Relaxed structures: Im-3m Na(110) on P63/mmc Nb2GaC(0001)

6 cells of Na(110) on 9 of Nb2GaC(0001), with [001] along [5-4-10]; the film is strained by +4.3% and −1.6% in the plane and +0.0% along its normal. The learned potential PET-MAD placed the film on the substrate, for up to three pairs of terminations. DFT then relaxed up to 6 Å on each side of the interface, with the rest of the substrate held and the rest of the film rigid, and the same atoms of each slab alone.

The interface (C18Ga18Na24Nb36), relaxed in r2SCAN+rVV10:
96
Lattice="-1.5631 8.122 0 -9.3785 0 0 0 0 38.4" pbc="T T F"
Ga -9.375 1.801 7.669
Ga -6.249 1.801 7.669
Ga -3.123 1.801 7.669
Ga -7.812 4.508 7.669
Ga -4.686 4.508 7.669
Ga -1.56 4.508 7.669
Ga -9.375 7.216 7.669
Ga -6.249 7.216 7.669
Ga -3.123 7.216 7.669
Nb -7.817 0.902 9.771
Nb -4.691 0.902 9.771
Nb -1.565 0.902 9.771
Nb -9.38 3.61 9.771
Nb -6.254 3.61 9.771
Nb -3.128 3.61 9.771
Nb -7.817 6.317 9.771
Nb -4.691 6.317 9.771
Nb -1.565 6.317 9.771
C -6.256 0 10.995
C -3.129 0 10.995
C -0.003 0 10.995
C -7.819 2.707 10.995
C -4.692 2.707 10.995
C -1.566 2.707 10.995
C -9.382 5.414 10.995
C -6.256 5.414 10.995
C -3.129 5.414 10.995
Nb -9.381 1.805 12.221
Nb -6.255 1.805 12.221
Nb -3.129 1.805 12.221
Nb -7.818 4.512 12.221
Nb -4.692 4.512 12.221
Nb -1.566 4.512 12.221
Nb -9.381 7.219 12.221
Nb -6.255 7.219 12.221
Nb -3.129 7.219 12.221
Ga -7.815 0.902 14.383
Ga -4.689 0.902 14.383
Ga -1.563 0.902 14.383
Ga -9.378 3.61 14.383
Ga -6.252 3.61 14.383
Ga -3.126 3.61 14.383
Ga -7.815 6.317 14.383
Ga -4.689 6.317 14.383
Ga -1.563 6.317 14.383
Nb -9.374 1.803 16.553
Nb -6.247 1.806 16.555
Nb -3.127 1.804 16.556
Nb -7.813 4.517 16.556
Nb -4.688 4.514 16.555
Nb -1.562 4.511 16.558
Nb -9.376 7.221 16.55
Nb -6.253 7.227 16.558
Nb -3.125 7.219 16.552
C -6.248 0.002 17.801
C -3.127 0.002 17.8
C -7.805 2.708 17.792
C -4.693 2.71 17.801
C -1.574 2.693 17.797
C -9.381 5.413 17.795
C -6.254 5.429 17.796
C -3.126 5.415 17.796
C -10.928 8.113 17.793
Nb -7.802 0.915 18.966
Nb -4.688 0.912 18.987
Nb -1.549 0.88 18.96
Nb -9.389 3.591 18.95
Nb -6.258 3.639 18.963
Nb -3.133 3.608 18.973
Nb -7.834 6.322 18.974
Nb -4.692 6.326 18.965
Nb -1.562 6.311 18.976
Na -2.477 1.787 21.835
Na -6.01 2.485 21.85
Na -3.314 5.376 21.819
Na -6.44 7.073 21.819
Na -10.287 8.09 21.837
Na -9.027 4.541 21.86
Na -8.96 2.171 24.899
Na -6.333 4.841 24.898
Na -3.745 7.58 24.903
Na -5.587 0.75 25.027
Na -2.982 3.493 25.035
Na -9.755 6.204 25.029
Na -8.617 0.101 27.993
Na -2.625 1.454 27.993
Na -6.012 2.808 27.993
Na -9.398 4.162 27.993
Na -3.406 5.515 27.993
Na -6.793 6.869 27.993
Na -5.621 0.781 30.947
Na -9.007 2.135 30.947
Na -3.015 3.489 30.947
Na -6.402 4.842 30.947
Na -9.789 6.196 30.947
Na -3.797 7.55 30.947

The strained slab of Im-3m Na(110) alone (Na24), relaxed in r2SCAN+rVV10:
24
Lattice="-1.5631 8.122 0 -9.3785 0 0 0 0 22.4" pbc="T T F"
Na -8.608 0.089 6.566
Na -2.616 1.444 6.568
Na -6.003 2.797 6.564
Na -9.39 4.149 6.564
Na -3.398 5.503 6.572
Na -6.787 6.856 6.567
Na -5.621 0.765 9.665
Na -9.004 2.121 9.666
Na -3.014 3.469 9.668
Na -6.396 4.826 9.666
Na -9.786 6.177 9.665
Na -3.795 7.535 9.668
Na -8.619 0.087 12.656
Na -2.628 1.44 12.656
Na -6.014 2.794 12.656
Na -9.401 4.147 12.656
Na -3.409 5.501 12.656
Na -6.796 6.855 12.656
Na -5.623 0.767 15.611
Na -9.01 2.121 15.611
Na -3.018 3.475 15.611
Na -6.405 4.828 15.611
Na -9.791 6.182 15.611
Na -3.8 7.536 15.611

The interface (C18Ga18Na24Nb36), relaxed in r2SCAN+rVV10:
96
Lattice="-1.5631 8.122 0 -9.3785 0 0 0 0 35.84" pbc="T T F"
Nb -9.376 1.804 6.672
Nb -6.25 1.804 6.672
Nb -3.123 1.804 6.672
Nb -7.813 4.512 6.672
Nb -4.686 4.512 6.672
Nb -1.56 4.512 6.672
Nb -9.376 7.219 6.672
Nb -6.25 7.219 6.672
Nb -3.123 7.219 6.672
C -7.813 2.706 7.835
C -4.686 2.706 7.835
C -1.56 2.706 7.835
C -9.376 5.413 7.835
C -6.25 5.413 7.835
C -3.123 5.413 7.835
C -10.939 8.121 7.835
C -7.813 8.121 7.835
C -4.686 8.121 7.835
Nb -7.811 0.903 9.046
Nb -4.685 0.903 9.046
Nb -1.559 0.903 9.046
Nb -9.375 3.61 9.046
Nb -6.248 3.61 9.046
Nb -3.122 3.61 9.046
Nb -7.811 6.317 9.046
Nb -4.685 6.317 9.046
Nb -1.559 6.317 9.046
Ga -9.378 1.805 11.208
Ga -6.252 1.805 11.208
Ga -3.126 1.805 11.208
Ga -7.815 4.512 11.208
Ga -4.689 4.512 11.208
Ga -1.563 4.512 11.208
Ga -9.378 7.22 11.208
Ga -6.252 7.22 11.208
Ga -3.126 7.22 11.208
Nb -1.545 0.897 13.345
Nb -7.792 0.901 13.385
Nb -4.693 0.901 13.359
Nb -9.372 3.613 13.362
Nb -6.247 3.598 13.371
Nb -3.108 3.626 13.352
Nb -7.803 6.312 13.383
Nb -4.684 6.307 13.354
Nb -1.535 6.325 13.379
C -4.703 8.097 14.54
C -6.221 0.008 14.607
C -7.807 2.693 14.616
C -4.691 2.7 14.584
C -1.558 2.74 14.577
C -9.378 5.436 14.62
C -6.244 5.401 14.598
C -3.112 5.436 14.581
C -10.919 8.119 14.598
Nb -3.112 1.79 15.7
Nb -9.389 1.822 15.772
Nb -7.831 4.511 15.777
Nb -4.668 4.499 15.77
Nb -1.573 4.534 15.844
Nb -6.235 7.212 15.816
Nb -3.144 7.244 15.783
Nb -9.352 7.262 15.837
Nb -6.249 1.807 15.857
Ga -3.34 0.326 17.958
Ga -2.838 3.194 17.986
Ga -9.508 3.436 18.023
Ga -6.162 3.939 18.036
Ga -3.852 5.787 18.027
Ga -8.076 1.192 18.083
Ga -1.474 6.868 18.104
Ga -8.341 5.721 18.23
Ga -7.459 8.103 18.178
Na -1.232 1.04 19.881
Na -4.767 2.194 20.088
Na -5.817 6.34 20.178
Na -1.913 4.836 20.312
Na -7.898 3.511 20.509
Na -9.126 7.56 20.597
Na -4.349 0.213 23.335
Na -1.699 2.833 23.345
Na -5.068 4.259 23.293
Na -2.531 7.011 23.286
Na -7.695 1.552 23.517
Na -8.499 5.57 23.486
Na -1.319 0.867 26.37
Na -4.706 2.221 26.37
Na -8.092 3.575 26.37
Na -2.101 4.928 26.37
Na -5.487 6.282 26.37
Na -8.874 7.636 26.37
Na -4.315 0.194 29.325
Na -7.702 1.548 29.325
Na -1.71 2.902 29.325
Na -5.096 4.255 29.325
Na -8.483 5.609 29.325
Na -2.491 6.963 29.325
